Relaxed structures: Pnna BiNbO4(010) on P21 HfZrO4(10-2) [ferroelectric hafnia (210)]

2 cells of BiNbO4(010) on 1 of HfZrO4(10-2), with [001] along [010]; the film is strained by +1.6% and +0.0% in the plane and −0.9% along its normal. The learned potential PET-MAD placed the film on the substrate, for up to three pairs of terminations. DFT then relaxed up to 6 Å on each side of the interface, with the rest of the substrate held and the rest of the film rigid, and the same atoms of each slab alone.

The interface (16 Bi, 16 Hf, 16 Nb, 128 O and 16 Zr atoms), relaxed in r2SCAN+rVV10:
192
Lattice="5.0603 0 0 0 11.3616 0 0 0 56" pbc="T T F"
O 1.368 4.872 7.426
O 1.587 10.679 7.468
Zr 2.374 6.415 8.102
O 1.16 8.015 8.248
Hf 0.441 0.662 8.293
O 1.599 2.275 8.418
O 3.64 8.148 8.417
O 4.154 2.334 8.497
O 4.137 5.685 8.816
Zr 0.257 3.958 8.855
Hf 2.388 9.625 8.976
O 4.069 10.917 9.164
Hf 4.942 7.504 9.838
O 1.582 6.122 9.928
O 1.514 0.152 9.976
Zr 2.731 2.023 10.114
O 1.373 3.62 10.561
O 1.186 8.995 10.664
O 3.886 3.712 10.758
O 3.704 9.056 10.857
O 4.38 1.262 11.178
Zr 4.965 10.682 11.214
Hf 2.571 5.185 11.514
O 4.27 6.402 11.468
O 1.856 1.8 12.209
Hf 0.066 2.923 12.266
Zr 2.492 8.789 12.548
O 1.8 6.89 12.553
O 1.254 10.521 12.874
O 1.252 4.476 13.037
O 3.782 10.608 13.02
O 3.784 4.562 13.184
Zr 5.04 6.275 13.502
O 4.362 8.197 13.472
Hf 2.516 0.738 13.803
O 4.335 1.874 13.8
O 1.805 8.74 14.585
Hf 5.046 9.876 14.582
O 1.832 2.416 14.913
Zr 2.51 4.338 14.883
O 1.254 6.051 15.201
O 3.782 6.138 15.347
O 1.252 0.006 15.365
O 3.784 0.092 15.511
Zr 5.04 1.806 15.829
O 4.362 3.728 15.799
Hf 2.516 7.629 16.13
O 4.335 8.765 16.127
O 1.805 4.27 16.912
Hf 5.046 5.406 16.909
O 1.832 9.308 17.24
Zr 2.51 11.23 17.21
O 1.254 1.581 17.528
O 3.782 1.668 17.674
O 1.252 6.898 17.692
O 3.784 6.984 17.838
O 4.362 10.619 18.126
Zr 5.04 8.697 18.156
Hf 2.516 3.16 18.457
O 4.335 4.296 18.454
Hf 5.046 0.936 19.236
O 1.805 11.162 19.239
Zr 2.51 6.76 19.537
O 1.832 4.838 19.567
O 1.254 8.473 19.855
O 1.252 2.428 20.019
O 3.782 8.56 20.002
O 3.778 2.516 20.165
O 4.369 6.16 20.418
Zr 5.044 4.247 20.465
Hf 2.529 10.081 20.797
O 4.335 11.204 20.804
Hf 0.019 7.851 21.546
O 1.773 6.663 21.575
Zr 2.513 2.275 21.837
O 1.808 0.389 21.942
O 1.244 3.918 22.149
O 3.748 4.116 22.267
O 1.272 9.339 22.338
O 3.796 9.488 22.566
O 4.332 1.684 22.775
Zr 0.005 11.153 22.918
O 4.273 6.792 23.038
Hf 2.539 5.582 23.152
Hf 4.992 3.41 23.798
O 1.748 2.188 24.023
Zr 2.605 9.226 24.225
O 1.828 7.34 24.263
O 1.214 4.86 24.513
O 1.21 10.721 24.613
O 3.839 4.97 24.786
O 3.684 11.127 24.79
Zr 0.045 6.606 24.994
O 4.296 8.459 25.151
O 4.322 2.342 25.444
Hf 2.539 1.347 25.589
Bi 0.07 10.091 26.445
Bi 0.093 3.906 26.896
O 0.606 6.338 26.946
O 2.171 9.291 26.89
O 1.152 0.732 27.07
O 2.234 3.105 27.054
O 4.269 8.23 28.31
O 3.807 11.024 28.326
O 4.39 2.465 28.421
O 3.747 5.186 28.354
Nb 2.711 9.502 28.729
Nb 0.208 6.765 28.789
Nb 0.359 0.938 28.899
Nb 2.682 3.751 28.884
O 1.139 4.759 29.198
O 1.742 7.686 29.334
O 1.198 10.489 29.366
O 1.812 1.953 29.553
O 4.531 6.458 30.627
O 3.47 9.313 30.647
O 4.582 0.803 30.694
O 3.446 3.65 30.707
Bi 2.881 1.663 31.76
Bi 0.075 4.502 31.756
Bi 2.881 7.343 31.76
Bi 0.075 10.183 31.756
O 4.438 2.599 32.907
O 3.578 5.44 32.905
O 4.438 8.28 32.907
O 3.578 11.121 32.905
O 1.486 0.985 33.973
O 1.474 3.826 33.971
O 1.486 6.666 33.973
O 1.474 9.507 33.971
Nb 0.212 2.145 34.647
Nb 2.744 4.986 34.649
Nb 0.212 7.825 34.647
Nb 2.744 10.666 34.649
O 3.976 1.012 35.325
O 4.043 3.853 35.326
O 3.976 6.693 35.325
O 4.043 9.534 35.326
O 1.051 2.589 36.392
O 1.903 5.426 36.391
O 1.051 8.27 36.392
O 1.903 11.107 36.391
Bi 2.603 1.645 37.543
Bi 0.349 4.482 37.537
Bi 2.603 7.326 37.543
Bi 0.349 10.162 37.537
O 1.046 0.707 38.687
O 1.91 3.549 38.685
O 1.046 6.388 38.687
O 1.91 9.23 38.685
O 3.991 2.31 39.757
O 4.019 5.153 39.759
O 3.991 7.99 39.757
O 4.019 10.834 39.759
Nb 0.212 1.157 40.43
Nb 2.741 3.997 40.432
Nb 0.212 6.837 40.43
Nb 2.741 9.678 40.432
O 1.504 2.297 41.105
O 1.447 5.135 41.107
O 1.504 7.978 41.105
O 1.447 10.816 41.107
O 4.437 0.72 42.181
O 3.58 3.557 42.179
O 4.437 6.4 42.181
O 3.58 9.237 42.179
Bi 2.881 1.663 43.327
Bi 0.075 4.502 43.324
Bi 2.881 7.343 43.327
Bi 0.075 10.183 43.324
O 4.481 2.579 44.404
O 4.481 8.26 44.404
O 3.588 5.426 44.506
O 3.588 11.107 44.506
O 1.393 0.864 45.512
O 1.489 3.756 45.502
O 1.393 6.545 45.512
O 1.489 9.436 45.502
Nb 0.339 2.223 46.152
Nb 0.339 7.904 46.152
Nb 2.767 4.944 46.267
Nb 2.767 10.624 46.267
O 3.906 1.102 46.802
O 4.014 3.751 46.832
O 3.906 6.782 46.802
O 4.014 9.432 46.832
O 1.168 2.42 47.886
O 1.168 8.101 47.886
O 2.129 5.407 48.036
O 2.129 11.088 48.036
Bi 2.893 1.571 48.585
Bi 2.893 7.252 48.585

The strained slab of Pnna BiNbO4(010) alone (16 Bi, 16 Nb and 64 O atoms), relaxed in r2SCAN+rVV10:
96
Lattice="5.0603 0 0 0 11.3616 0 0 0 35.84" pbc="T T F"
Bi 5.025 4.256 6.959
Bi 5.025 9.937 6.958
O 0.81 0.508 7.403
O 0.811 6.189 7.403
O 1.843 3.573 7.5
O 1.843 9.254 7.499
O 4.252 2.538 8.443
O 4.253 8.219 8.443
O 3.964 5.109 8.618
O 3.964 10.789 8.617
Nb 0.214 1.099 9.088
Nb 0.214 6.78 9.088
Nb 2.596 3.83 9.252
Nb 2.597 9.511 9.252
O 1.649 2.149 9.83
O 1.65 7.83 9.829
O 1.41 5.075 9.877
O 1.41 10.756 9.877
O 4.424 0.738 10.876
O 4.423 6.418 10.875
O 3.558 3.549 10.984
O 3.558 9.23 10.983
Bi 2.883 1.65 12.088
Bi 0.078 4.49 12.084
Bi 2.883 7.331 12.088
Bi 0.078 10.171 12.084
O 4.441 2.587 13.235
O 3.58 5.428 13.233
O 4.441 8.268 13.235
O 3.58 11.108 13.233
O 1.488 0.973 14.301
O 1.476 3.813 14.299
O 1.488 6.653 14.301
O 1.476 9.494 14.299
Nb 0.215 2.132 14.974
Nb 2.747 4.973 14.977
Nb 0.215 7.813 14.974
Nb 2.747 10.654 14.977
O 3.978 1 15.653
O 4.046 3.841 15.653
O 3.978 6.68 15.653
O 4.046 9.521 15.653
O 1.054 2.577 16.72
O 1.906 5.414 16.719
O 1.054 8.258 16.72
O 1.906 11.095 16.719
Bi 2.606 1.633 17.87
Bi 0.351 4.469 17.865
Bi 2.606 7.314 17.87
Bi 0.351 10.15 17.865
O 1.048 0.695 19.015
O 1.912 3.537 19.013
O 1.048 6.375 19.015
O 1.912 9.218 19.013
O 3.994 2.297 20.085
O 4.021 5.141 20.087
O 3.994 7.978 20.085
O 4.021 10.822 20.087
Nb 0.215 1.144 20.758
Nb 2.744 3.985 20.76
Nb 0.215 6.825 20.758
Nb 2.744 9.666 20.76
O 1.506 2.285 21.433
O 1.449 5.123 21.435
O 1.506 7.966 21.433
O 1.449 10.804 21.435
O 4.439 0.707 22.509
O 3.582 3.544 22.507
O 4.439 6.388 22.509
O 3.582 9.225 22.507
Bi 2.883 1.65 23.655
Bi 0.078 4.49 23.651
Bi 2.883 7.331 23.655
Bi 0.078 10.171 23.651
O 4.483 2.567 24.732
O 4.483 8.247 24.732
O 3.591 5.414 24.834
O 3.591 11.094 24.834
O 1.396 0.852 25.84
O 1.492 3.743 25.83
O 1.396 6.533 25.84
O 1.492 9.424 25.83
Nb 0.341 2.211 26.48
Nb 0.341 7.892 26.48
Nb 2.77 4.931 26.595
Nb 2.77 10.612 26.595
O 3.908 1.089 27.13
O 3.908 6.77 27.13
O 4.016 3.739 27.16
O 4.016 9.419 27.16
O 1.17 2.408 28.214
O 1.17 8.089 28.214
O 2.131 5.395 28.364
O 2.131 11.076 28.364
Bi 2.895 1.559 28.913
Bi 2.895 7.239 28.913
